Relaxed structures from a DFT study of a vacancy of O next to a vacancy of O in BeO (P63mc)

They can include metastable forms and reference structures, such as a clean host or a free molecule. Learned potentials proposed many of the starting structures, and made any amorphous part.

A periodic cell (Be150O148, charge +2), relaxed in HSE06:
298
Lattice="13.4213 0 0 -6.7107 11.6232 0 0 0 13.0724" pbc="T T T"
Be 2.695 1.54 0.015
Be 5.373 1.543 0.002
Be 8.047 1.544 0.002
Be 10.725 1.543 0.018
Be 4.083 3.88 -0.001
Be 6.709 3.876 0
Be 9.334 3.879 0.002
Be -2.72 6.25 0.003
Be -0.003 6.214 0.015
Be 2.717 6.246 -0.001
Be 5.376 6.204 0.002
Be 8.043 6.204 0.003
Be -4.029 8.523 0.001
Be -1.341 8.532 0.002
Be 1.339 8.532 0.002
Be 4.027 8.522 0
Be 6.71 8.513 0.003
Be -5.343 10.793 0.003
Be -2.676 10.846 0.002
Be 0 10.849 0.001
Be 2.676 10.847 0.002
Be 5.342 10.794 0.002
Be 0 1.154 0.135
Be -1.685 4.073 0.135
Be 1.666 4.062 0.114
O -0.001 1.547 1.631
O 5.368 1.55 1.645
O 8.052 1.55 1.646
O 2.684 1.55 1.649
O -1.345 3.876 1.631
O 1.341 3.874 1.62
O 4.021 3.872 1.638
O 6.709 3.874 1.644
O 9.397 3.873 1.642
O -2.682 6.198 1.642
O 0 6.199 1.649
O 2.679 6.196 1.638
O 5.366 6.198 1.645
O 8.052 6.198 1.646
O -4.027 8.524 1.645
O -1.343 8.524 1.646
O 1.341 8.524 1.645
O 4.025 8.524 1.644
O 6.71 8.524 1.646
O -2.685 10.848 1.646
O 0 10.848 1.647
O 2.684 10.848 1.646
O -5.369 10.852 1.642
O 5.368 10.852 1.642
O 10.737 1.55 1.653
Be 1.372 0.76 2.209
Be 4.04 0.767 2.185
Be 6.71 0.772 2.183
Be 9.381 0.767 2.187
Be 12.048 0.76 2.21
Be -0.001 3.099 2.174
Be 2.709 3.081 2.204
Be 5.376 3.095 2.184
Be 8.043 3.095 2.186
Be 10.709 3.081 2.21
Be 4.033 5.428 2.184
Be 6.71 5.424 2.183
Be 9.386 5.429 2.187
Be -1.34 5.458 2.209
Be 1.338 5.455 2.204
Be 5.368 7.748 2.183
Be 8.052 7.748 2.184
Be -2.685 7.759 2.186
Be 0 7.765 2.185
Be 2.683 7.758 2.184
Be -4.018 10.068 2.186
Be -1.34 10.075 2.183
Be 1.339 10.075 2.183
Be 4.017 10.068 2.186
Be 6.71 10.064 2.187
O 1.341 0.777 3.829
O 4.026 0.775 3.825
O 6.71 0.776 3.825
O 9.395 0.775 3.826
O 12.08 0.777 3.83
O 0 3.1 3.807
O 2.681 3.1 3.826
O 5.367 3.1 3.823
O 8.053 3.1 3.825
O 10.739 3.1 3.83
O -1.342 5.423 3.829
O 1.341 5.422 3.826
O 4.025 5.424 3.821
O 6.71 5.424 3.824
O 9.395 5.424 3.824
O -2.684 7.748 3.824
O 0 7.749 3.825
O 2.684 7.748 3.823
O 5.368 7.749 3.824
O 8.052 7.749 3.825
O -4.027 10.074 3.824
O -1.343 10.074 3.825
O 1.342 10.073 3.825
O 4.027 10.074 3.825
O 6.71 10.074 3.824
Be 0 1.548 4.364
Be 2.692 1.545 4.365
Be 5.371 1.549 4.361
Be 8.05 1.549 4.362
Be 10.729 1.546 4.368
Be -1.344 3.876 4.364
Be 1.344 3.876 4.36
Be 4.034 3.879 4.36
Be 6.71 3.876 4.36
Be 9.387 3.879 4.364
Be -2.692 6.204 4.363
Be 0 6.208 4.365
Be 2.691 6.204 4.36
Be 5.371 6.201 4.359
Be 8.049 6.201 4.361
Be -4.028 8.523 4.361
Be -1.343 8.527 4.361
Be 1.343 8.527 4.361
Be 4.027 8.523 4.36
Be 6.71 8.52 4.361
Be -5.368 10.839 4.363
Be -2.682 10.846 4.361
Be 0 10.849 4.361
Be 2.682 10.846 4.362
Be 5.368 10.84 4.364
O 0.001 1.559 6.016
O 2.686 1.55 6.004
O 5.368 1.551 6.005
O 8.053 1.551 6.005
O 10.737 1.55 6.006
O -1.334 3.871 6.016
O 1.338 3.872 6.012
O 4.026 3.875 6.002
O 6.71 3.874 6.004
O 9.396 3.875 6.005
O -2.685 6.199 6.003
O 0.001 6.201 6.004
O 2.685 6.199 6.002
O 5.368 6.199 6.003
O 8.053 6.199 6.004
O -4.027 8.524 6.004
O -1.342 8.524 6.005
O 1.342 8.524 6.005
O 4.026 8.524 6.004
O 6.71 8.524 6.004
O -5.369 10.849 6.004
O -2.685 10.849 6.005
O 0 10.849 6.005
O 2.685 10.849 6.005
O 5.369 10.849 6.005
Be 1.35 0.767 6.529
Be 4.033 0.772 6.536
Be 6.711 0.774 6.536
Be 9.389 0.772 6.537
Be 12.072 0.769 6.531
Be 0.003 3.101 6.523
Be 2.696 3.096 6.522
Be 5.372 3.099 6.536
Be 8.05 3.099 6.537
Be 10.728 3.097 6.531
Be -1.345 5.436 6.529
Be 1.345 5.437 6.522
Be 4.031 5.427 6.534
Be 6.711 5.425 6.536
Be 9.391 5.427 6.537
Be 5.369 7.749 6.536
Be 8.052 7.749 6.536
Be -2.685 7.753 6.536
Be 0 7.756 6.536
Be 2.685 7.753 6.536
Be -4.024 10.071 6.536
Be -1.341 10.075 6.536
Be 1.341 10.075 6.536
Be 4.024 10.072 6.537
Be 6.711 10.069 6.537
O 1.347 0.769 8.178
O 4.025 0.777 8.184
O 6.71 0.776 8.184
O 9.397 0.776 8.185
O 12.079 0.773 8.181
O 2.691 3.101 8.178
O 5.367 3.101 8.185
O 8.052 3.1 8.185
O 10.735 3.101 8.181
O -1.345 5.432 8.178
O 1.346 5.43 8.178
O 4.026 5.424 8.183
O 6.71 5.425 8.183
O 9.395 5.425 8.185
O 0 7.747 8.185
O 2.684 7.748 8.185
O 5.368 7.748 8.183
O 8.052 7.749 8.184
O -2.685 7.75 8.184
O -4.026 10.073 8.184
O -1.342 10.074 8.184
O 1.342 10.073 8.184
O 4.027 10.073 8.185
O 6.711 10.074 8.185
O 0.012 3.107 8.269
Be 1.399 3.908 8.647
Be 0.005 1.491 8.679
Be 2.691 1.545 8.707
Be 5.371 1.549 8.712
Be 8.05 1.549 8.713
Be 10.73 1.546 8.709
Be -1.391 3.908 8.679
Be 4.037 3.879 8.71
Be 6.71 3.877 8.711
Be 9.383 3.878 8.712
Be -2.694 6.21 8.711
Be -0.002 6.208 8.707
Be 2.694 6.206 8.71
Be 5.371 6.201 8.712
Be 8.049 6.201 8.712
Be -4.028 8.523 8.711
Be -1.343 8.527 8.712
Be 1.342 8.527 8.712
Be 4.028 8.522 8.711
Be 6.71 8.52 8.712
Be -5.364 10.835 8.711
Be -2.682 10.847 8.712
Be 0 10.849 8.713
Be 2.682 10.847 8.713
Be 5.366 10.837 8.712
Be 0.091 3.152 10.293
O 8.054 1.55 10.363
O 0.012 1.57 10.354
O 2.674 1.558 10.363
O 5.365 1.55 10.362
O 10.745 1.555 10.366
O -1.319 3.875 10.354
O 3.999 3.87 10.362
O 6.706 3.874 10.361
O 9.405 3.873 10.365
O -2.679 6.195 10.365
O 0.002 6.187 10.363
O 2.667 6.178 10.362
O 5.361 6.195 10.363
O 8.052 6.197 10.363
O -4.027 8.524 10.36
O -1.341 8.521 10.362
O 1.34 8.521 10.362
O 4.023 8.52 10.361
O 6.709 8.525 10.363
O 0 10.849 10.361
O -5.37 10.856 10.365
O -2.686 10.851 10.362
O 2.685 10.85 10.363
O 5.371 10.858 10.365
Be 1.347 0.777 10.878
Be 4.033 0.773 10.891
Be 6.711 0.772 10.891
Be 9.39 0.773 10.891
Be 12.077 0.783 10.876
Be 2.661 3.096 10.867
Be 5.367 3.094 10.885
Be 8.048 3.096 10.884
Be 10.743 3.094 10.876
Be -1.338 5.428 10.878
Be 1.327 5.407 10.867
Be 4.022 5.422 10.886
Be 6.708 5.424 10.89
Be 9.391 5.426 10.886
Be 5.366 7.747 10.89
Be 8.051 7.748 10.89
Be -2.684 7.755 10.884
Be 0.001 7.756 10.891
Be 2.678 7.751 10.885
Be -4.022 10.071 10.884
Be -1.34 10.075 10.89
Be 1.34 10.075 10.891
Be 4.021 10.071 10.884
Be 6.71 10.07 10.886
O 1.336 0.776 12.542
O 4.018 0.779 12.541
O 6.71 0.774 12.539
O 9.403 0.78 12.543
O 12.087 0.78 12.542
O 2.673 3.102 12.53
O 5.371 3.096 12.535
O 8.046 3.096 12.536
O 10.745 3.104 12.542
O -1.345 5.419 12.543
O 1.338 5.414 12.53
O 4.022 5.422 12.542
O 6.709 5.423 12.54
O 9.396 5.423 12.544
O -0.001 7.74 12.541
O 5.366 7.749 12.54
O 8.053 7.749 12.541
O -2.685 7.756 12.537
O 2.683 7.754 12.535
O -4.021 10.07 12.537
O -1.341 10.074 12.539
O 1.341 10.074 12.539
O 4.02 10.07 12.536
O 6.71 10.076 12.544

A periodic cell (Be150O148, charge +1, net moment 1 μB), relaxed in HSE06:
298
Lattice="13.4213 0 0 -6.7107 11.6232 0 0 0 13.0724" pbc="T T T"
Be -0.008 1.527 0.002
Be 2.694 1.524 0.003
Be 5.372 1.548 0.001
Be 10.735 1.55 0.001
Be 8.053 1.55 0.001
Be -1.346 3.873 0.009
Be 4.034 3.87 0.008
Be 6.714 3.873 0.001
Be 9.393 3.873 0.001
Be -2.708 6.204 0.002
Be 5.392 6.205 0.003
Be 8.053 6.2 0
Be 2.793 6.262 0.005
Be -4.031 8.526 0.001
Be -1.36 8.545 0.003
Be 1.342 8.533 0.008
Be 4.043 8.542 0.003
Be 6.715 8.526 0.001
Be -5.369 10.843 0.001
Be -2.686 10.848 0.001
Be 5.37 10.848 0
Be 0 10.852 0.001
Be 2.684 10.852 0.001
Be 1.347 3.709 0.056
Be -0.141 6.286 0.056
O 5.369 1.55 1.646
O 8.053 1.55 1.647
O -0.001 1.551 1.644
O 2.685 1.55 1.645
O 10.737 1.55 1.646
O -1.342 3.875 1.647
O 1.342 3.871 1.634
O 4.026 3.874 1.646
O 6.711 3.874 1.646
O 9.395 3.875 1.646
O -2.683 6.198 1.644
O -0.003 6.201 1.634
O 2.681 6.197 1.615
O 5.367 6.198 1.644
O 8.052 6.199 1.645
O -4.026 8.523 1.646
O -1.342 8.524 1.645
O 1.341 8.524 1.646
O 4.025 8.523 1.644
O 6.71 8.524 1.646
O -5.369 10.849 1.646
O -2.684 10.848 1.646
O 0 10.849 1.646
O 2.684 10.849 1.646
O 5.368 10.849 1.645
Be 1.342 0.77 2.183
Be 4.03 0.772 2.182
Be 6.712 0.776 2.181
Be 9.394 0.776 2.181
Be 12.075 0.772 2.182
Be -0.015 3.091 2.191
Be 2.699 3.091 2.191
Be 5.375 3.096 2.182
Be 8.053 3.098 2.181
Be 10.73 3.096 2.182
Be -1.357 5.416 2.191
Be 1.344 5.426 2.163
Be 4.035 5.419 2.18
Be 6.714 5.422 2.182
Be 9.39 5.422 2.182
Be 8.052 7.749 2.181
Be -2.689 7.751 2.183
Be 0 7.767 2.191
Be 2.684 7.76 2.18
Be 5.371 7.751 2.181
Be -4.027 10.073 2.181
Be -1.343 10.079 2.182
Be 1.342 10.081 2.182
Be 4.026 10.077 2.182
Be 6.71 10.073 2.181
O 1.342 0.775 3.825
O 4.026 0.775 3.825
O 6.71 0.775 3.826
O 9.395 0.775 3.826
O 12.079 0.775 3.825
O 0 3.1 3.824
O 2.683 3.1 3.824
O 5.368 3.1 3.825
O 8.052 3.1 3.826
O 10.737 3.1 3.825
O -1.342 5.424 3.824
O 1.342 5.424 3.807
O 4.023 5.425 3.819
O 6.709 5.424 3.825
O 9.395 5.424 3.825
O -2.685 7.748 3.825
O 0 7.748 3.824
O 2.683 7.746 3.819
O 5.368 7.748 3.824
O 8.052 7.749 3.825
O -4.027 10.073 3.825
O -1.342 10.073 3.825
O 1.342 10.073 3.825
O 4.026 10.073 3.825
O 6.71 10.073 3.825
Be -0.001 1.546 4.36
Be 2.684 1.545 4.359
Be 5.369 1.549 4.359
Be 8.052 1.55 4.359
Be 10.736 1.549 4.36
Be -1.346 3.872 4.361
Be 1.342 3.874 4.355
Be 4.029 3.873 4.357
Be 6.712 3.874 4.359
Be 9.393 3.874 4.36
Be -2.688 6.201 4.36
Be -0.001 6.199 4.355
Be 2.684 6.199 4.351
Be 5.37 6.2 4.356
Be 8.052 6.2 4.359
Be -4.029 8.524 4.359
Be -1.346 8.526 4.359
Be 1.342 8.527 4.357
Be 4.028 8.525 4.356
Be 6.711 8.524 4.359
Be -5.369 10.846 4.359
Be -2.686 10.848 4.359
Be -0.001 10.85 4.359
Be 2.684 10.85 4.359
Be 5.368 10.848 4.359
O 8.052 1.55 6.005
O 10.737 1.55 6.005
O 0 1.55 6.004
O 2.683 1.55 6.004
O 5.368 1.55 6.005
O -1.342 3.875 6.004
O 1.342 3.877 6.002
O 4.026 3.876 6.003
O 6.71 3.875 6.005
O 9.395 3.875 6.005
O -2.684 6.199 6.004
O 0.002 6.198 6.002
O 2.682 6.198 6.001
O 5.366 6.198 6.003
O 8.051 6.199 6.005
O -4.027 8.523 6.005
O -1.342 8.523 6.003
O 1.343 8.523 6.003
O 4.024 8.522 6.003
O 6.709 8.523 6.004
O -5.37 10.848 6.005
O -2.685 10.848 6.005
O 0 10.848 6.005
O 2.684 10.848 6.005
O 5.367 10.848 6.005
Be 1.341 0.773 6.536
Be 4.027 0.774 6.536
Be 6.711 0.775 6.537
Be 9.394 0.775 6.537
Be 12.077 0.774 6.537
Be -0.003 3.097 6.532
Be 2.686 3.096 6.53
Be 5.37 3.098 6.536
Be 8.052 3.099 6.537
Be 10.734 3.098 6.536
Be -1.346 5.423 6.532
Be 1.342 5.424 6.521
Be 4.029 5.423 6.525
Be 6.71 5.424 6.537
Be 9.393 5.424 6.537
Be -2.687 7.75 6.536
Be 5.369 7.749 6.535
Be 8.052 7.749 6.537
Be -0.002 7.753 6.53
Be 2.684 7.752 6.525
Be -4.027 10.073 6.536
Be -1.343 10.075 6.536
Be 1.342 10.076 6.536
Be 4.026 10.074 6.537
Be 6.71 10.073 6.537
O 1.342 0.775 8.184
O 4.025 0.775 8.184
O 6.71 0.775 8.184
O 9.395 0.774 8.184
O 12.079 0.774 8.185
O 0.002 3.101 8.182
O 2.684 3.099 8.18
O 5.365 3.102 8.185
O 8.051 3.1 8.184
O 10.738 3.1 8.184
O -1.34 5.425 8.183
O 1.347 5.427 8.194
O 4.02 5.427 8.186
O 6.705 5.426 8.186
O 9.394 5.425 8.185
O -2.685 7.749 8.184
O -0.001 7.749 8.18
O 2.683 7.742 8.186
O 5.366 7.747 8.184
O 8.051 7.749 8.184
O -4.027 10.073 8.184
O -1.343 10.073 8.184
O 1.342 10.069 8.185
O 4.025 10.068 8.186
O 6.709 10.072 8.184
Be -0.001 1.546 8.713
Be 2.685 1.545 8.712
Be 5.368 1.549 8.714
Be 8.052 1.55 8.714
Be 10.736 1.549 8.714
Be -1.345 3.873 8.71
Be 1.345 3.86 8.692
Be 4.025 3.872 8.712
Be 6.71 3.875 8.714
Be 9.393 3.874 8.714
Be -2.688 6.201 8.713
Be -0.011 6.209 8.692
Be 2.695 6.205 8.663
Be 5.367 6.202 8.716
Be 8.05 6.2 8.714
Be -4.029 8.524 8.714
Be -1.346 8.527 8.712
Be 1.34 8.524 8.712
Be 4.028 8.521 8.716
Be 6.71 8.524 8.714
Be -5.37 10.846 8.714
Be -2.686 10.848 8.713
Be -0.001 10.849 8.714
Be 2.684 10.848 8.714
Be 5.368 10.846 8.714
O 8.053 1.55 10.362
O 0.003 1.559 10.364
O 2.682 1.557 10.363
O 5.367 1.552 10.362
O 10.738 1.551 10.362
O -1.337 3.877 10.363
O 1.352 3.898 10.361
O 4.018 3.882 10.364
O 6.708 3.875 10.363
O 9.396 3.875 10.362
O -2.675 6.197 10.364
O 0.025 6.196 10.361
O 5.342 6.195 10.365
O 8.048 6.198 10.362
O -4.027 8.522 10.362
O -1.337 8.519 10.363
O 1.345 8.513 10.364
O 4.009 8.503 10.365
O 6.703 8.52 10.363
O -5.37 10.849 10.362
O -2.685 10.848 10.361
O 0.001 10.846 10.362
O 2.683 10.846 10.363
O 5.365 10.845 10.362
Be 1.424 5.472 10.645
Be 1.342 0.774 10.89
Be 4.028 0.774 10.89
Be 6.712 0.776 10.892
Be 9.394 0.776 10.893
Be 12.077 0.774 10.89
Be -0.001 3.109 10.884
Be 2.688 3.103 10.887
Be 5.372 3.099 10.894
Be 8.053 3.099 10.893
Be 10.735 3.098 10.892
Be -1.335 5.419 10.884
Be 4.003 5.42 10.892
Be 6.706 5.421 10.892
Be 9.393 5.423 10.89
Be -2.686 7.749 10.89
Be 2.669 7.731 10.892
Be 5.362 7.745 10.894
Be 8.05 7.748 10.892
Be 0.005 7.751 10.887
Be -4.028 10.073 10.892
Be -1.342 10.075 10.89
Be 1.343 10.077 10.894
Be 4.021 10.071 10.892
Be 6.709 10.072 10.892
O 1.342 0.776 12.542
O 4.028 0.774 12.539
O 6.711 0.775 12.54
O 9.395 0.776 12.54
O 12.079 0.776 12.538
O 0.009 3.108 12.539
O 2.681 3.102 12.541
O 5.365 3.101 12.541
O 8.053 3.1 12.54
O 10.744 3.104 12.541
O -1.33 5.428 12.539
O 4.029 5.424 12.537
O 6.711 5.424 12.539
O 9.396 5.424 12.538
O -2.683 7.749 12.542
O 0.001 7.745 12.541
O 5.368 7.749 12.542
O 8.053 7.749 12.54
O 2.686 7.751 12.537
O -4.026 10.074 12.54
O -1.342 10.075 12.539
O 1.342 10.07 12.541
O 4.026 10.074 12.539
O 6.71 10.074 12.54

A periodic cell (Be150O148), relaxed in HSE06:
298
Lattice="13.4213 0 0 -6.7107 11.6232 0 0 0 13.0724" pbc="T T T"
Be 8.052 1.55 0
Be 0.003 1.553 0
Be 2.681 1.553 0.001
Be 5.367 1.551 0
Be 10.738 1.551 0
Be -1.337 3.878 0
Be 6.709 3.875 0
Be 9.396 3.875 0
Be -2.68 6.2 0
Be 8.052 6.199 -0.001
Be -4.026 8.523 0
Be -1.341 8.52 0.001
Be 6.71 8.523 0
Be -5.369 10.849 0
Be -2.685 10.848 0
Be 0 10.847 0
Be 2.684 10.847 0
Be 5.368 10.848 -0.001
O 8.052 1.55 1.647
O 10.737 1.55 1.647
O 0 1.551 1.645
O 2.684 1.551 1.646
O 5.368 1.55 1.646
O -1.343 3.874 1.645
O 1.341 3.877 1.633
O 4.026 3.874 1.643
O 6.71 3.874 1.646
O 9.395 3.874 1.647
O -2.683 6.199 1.645
O 0.002 6.198 1.632
O 2.678 6.196 1.617
O 5.366 6.199 1.643
O 8.052 6.199 1.646
O -4.026 8.523 1.647
O -1.342 8.523 1.646
O 1.342 8.524 1.643
O 4.025 8.522 1.643
O 6.71 8.523 1.646
O -5.369 10.849 1.647
O -2.684 10.848 1.646
O 0 10.848 1.646
O 2.684 10.848 1.646
O 5.368 10.848 1.646
Be 1.342 0.776 2.179
Be 4.026 0.775 2.178
Be 6.71 0.775 2.179
Be 9.394 0.775 2.179
Be 12.079 0.775 2.178
Be 0 3.101 2.174
Be 2.684 3.102 2.172
Be 5.367 3.101 2.178
Be 8.052 3.1 2.179
Be 10.737 3.1 2.179
Be -1.341 5.424 2.174
Be 1.345 5.426 2.153
Be 4.019 5.426 2.164
Be 6.708 5.424 2.177
Be 9.395 5.424 2.178
Be -2.684 7.748 2.179
Be 0.002 7.748 2.173
Be 2.682 7.742 2.164
Be 5.367 7.748 2.176
Be 8.052 7.749 2.178
Be -4.027 10.073 2.179
Be -1.342 10.073 2.178
Be 1.342 10.072 2.178
Be 4.025 10.072 2.177
Be 6.71 10.073 2.178
O 1.342 0.775 3.825
O 4.026 0.775 3.825
O 6.71 0.775 3.826
O 9.394 0.775 3.826
O 12.079 0.775 3.825
O 0.001 3.101 3.822
O 2.683 3.101 3.821
O 5.367 3.1 3.825
O 8.052 3.1 3.826
O 10.737 3.1 3.826
O -1.341 5.425 3.822
O 1.342 5.424 3.814
O 4.023 5.425 3.818
O 6.709 5.424 3.825
O 9.395 5.424 3.825
O -2.684 7.748 3.825
O 0 7.747 3.821
O 2.683 7.746 3.818
O 5.367 7.748 3.824
O 8.052 7.749 3.825
O -4.027 10.073 3.826
O -1.342 10.073 3.825
O 1.342 10.072 3.825
O 4.026 10.072 3.825
O 6.71 10.073 3.825
Be 2.682 6.198 4.349
Be 8.052 1.55 4.358
Be 10.737 1.55 4.358
Be 0 1.551 4.357
Be 2.683 1.551 4.356
Be 5.368 1.55 4.358
Be -1.341 3.875 4.356
Be 1.342 3.878 4.353
Be 4.024 3.877 4.354
Be 6.709 3.875 4.357
Be 9.395 3.875 4.358
Be -2.683 6.199 4.357
Be 0.003 6.198 4.353
Be 5.365 6.198 4.354
Be 8.052 6.199 4.358
Be -4.027 8.523 4.358
Be -1.341 8.523 4.356
Be 1.343 8.521 4.354
Be 4.024 8.521 4.354
Be 6.709 8.523 4.357
Be -5.369 10.848 4.358
Be -2.685 10.848 4.358
Be 0 10.848 4.358
Be 2.684 10.847 4.357
Be 5.368 10.848 4.358
O 8.052 1.55 6.005
O 10.737 1.55 6.005
O 0 1.551 6.005
O 2.684 1.551 6.004
O 5.368 1.551 6.005
O -1.341 3.875 6.004
O 1.342 3.877 6.004
O 4.024 3.877 6.004
O 6.709 3.875 6.005
O 9.395 3.875 6.005
O -2.683 6.198 6.005
O 0.002 6.198 6.004
O 2.683 6.199 6.001
O 5.365 6.198 6.004
O 8.052 6.199 6.005
O -4.027 8.523 6.005
O -1.341 8.523 6.004
O 1.343 8.521 6.004
O 4.024 8.522 6.004
O 6.709 8.523 6.004
O -5.369 10.849 6.005
O -2.685 10.848 6.005
O 0 10.847 6.005
O 2.684 10.847 6.005
O 5.367 10.848 6.005
Be 1.342 0.776 6.537
Be 4.025 0.775 6.537
Be 6.71 0.775 6.537
Be 9.394 0.774 6.537
Be 12.079 0.775 6.537
Be 0.001 3.102 6.537
Be 2.683 3.101 6.537
Be 5.366 3.101 6.537
Be 8.052 3.1 6.537
Be 10.737 3.1 6.536
Be -1.34 5.425 6.537
Be 1.345 5.426 6.535
Be 4.022 5.426 6.535
Be 6.708 5.425 6.537
Be 9.395 5.424 6.537
Be -2.684 7.748 6.537
Be 0 7.747 6.537
Be 2.683 7.745 6.535
Be 5.367 7.748 6.536
Be 8.052 7.749 6.537
Be -4.027 10.073 6.537
Be -1.342 10.073 6.537
Be 1.342 10.071 6.537
Be 4.025 10.071 6.537
Be 6.71 10.073 6.537
O 1.342 0.776 8.184
O 4.025 0.776 8.184
O 6.709 0.774 8.184
O 9.394 0.774 8.184
O 12.079 0.775 8.184
O 0.004 3.104 8.186
O 2.682 3.102 8.185
O 5.364 3.102 8.185
O 8.051 3.1 8.184
O 10.738 3.1 8.183
O -1.337 5.426 8.186
O 1.35 5.429 8.193
O 4.018 5.428 8.192
O 6.706 5.426 8.185
O 9.395 5.425 8.184
O -2.684 7.748 8.184
O 0 7.746 8.185
O 2.683 7.74 8.191
O 5.367 7.748 8.183
O 8.052 7.749 8.184
O -4.027 10.073 8.184
O -1.342 10.072 8.184
O 1.342 10.069 8.184
O 4.025 10.069 8.185
O 6.71 10.073 8.184
Be 8.052 1.549 8.715
Be 10.737 1.55 8.715
Be 0.001 1.552 8.717
Be 2.683 1.552 8.717
Be 5.367 1.551 8.716
Be -1.341 3.875 8.716
Be 1.346 3.882 8.722
Be 4.021 3.878 8.719
Be 6.708 3.876 8.716
Be 9.394 3.875 8.715
Be -2.682 6.199 8.717
Be 0.008 6.199 8.722
Be 2.683 6.199 8.737
Be 5.362 6.201 8.72
Be 8.051 6.199 8.716
Be -4.027 8.523 8.716
Be -1.341 8.522 8.717
Be 1.342 8.518 8.719
Be 4.024 8.517 8.72
Be 6.709 8.523 8.716
Be -5.369 10.849 8.716
Be -2.685 10.848 8.716
Be 0 10.846 8.716
Be 2.684 10.846 8.716
Be 5.367 10.847 8.716
O 8.052 1.55 10.362
O 10.737 1.55 10.362
O 0.001 1.556 10.363
O 2.683 1.556 10.364
O 5.366 1.553 10.362
O -1.341 3.875 10.362
O 1.347 3.893 10.373
O 4.017 3.885 10.362
O 6.708 3.875 10.362
O 9.394 3.874 10.362
O -2.679 6.198 10.363
O 0.018 6.194 10.373
O 5.351 6.198 10.364
O 8.049 6.198 10.363
O -4.026 8.523 10.362
O -1.338 8.52 10.364
O 1.347 8.511 10.362
O 4.016 8.509 10.364
O 6.707 8.522 10.362
O -5.37 10.849 10.362
O -2.684 10.849 10.362
O 0.001 10.845 10.362
O 2.683 10.846 10.362
O 5.366 10.846 10.363
Be 1.342 0.778 10.894
Be 4.025 0.777 10.894
Be 6.71 0.775 10.894
Be 9.394 0.774 10.894
Be 12.079 0.776 10.894
Be 0.002 3.11 10.897
Be 2.682 3.111 10.897
Be 5.365 3.106 10.895
Be 8.051 3.1 10.894
Be 10.737 3.1 10.894
Be -1.332 5.421 10.897
Be 1.381 5.447 10.92
Be 3.982 5.44 10.889
Be 6.702 5.423 10.895
Be 9.395 5.424 10.894
Be -2.682 7.748 10.894
Be 0.008 7.742 10.897
Be 2.675 7.702 10.889
Be 5.361 7.744 10.895
Be 8.051 7.748 10.894
Be -4.027 10.073 10.894
Be -1.341 10.071 10.894
Be 1.345 10.068 10.895
Be 4.021 10.067 10.895
Be 6.709 10.072 10.894
O 1.342 0.777 12.54
O 4.024 0.777 12.54
O 6.71 0.775 12.54
O 9.395 0.775 12.54
O 12.081 0.778 12.54
O 0.006 3.111 12.539
O 2.679 3.108 12.541
O 5.366 3.101 12.539
O 8.052 3.1 12.54
O 10.74 3.101 12.54
O -1.33 5.424 12.539
O 4.022 5.423 12.532
O 6.708 5.425 12.54
O 9.398 5.425 12.54
O -2.683 7.748 12.54
O 0.005 7.741 12.541
O 2.681 7.746 12.532
O 5.368 7.749 12.54
O 8.053 7.749 12.54
O -4.027 10.074 12.54
O -1.342 10.071 12.54
O 1.342 10.071 12.539
O 4.025 10.071 12.54
O 6.71 10.074 12.54
Be 2.642 6.175 13.003
Be 1.344 3.905 13.057
Be 4.023 3.878 13.069
Be 0.027 6.186 13.057
Be 5.363 6.201 13.07
Be 1.343 8.519 13.069
Be 4.025 8.518 13.07
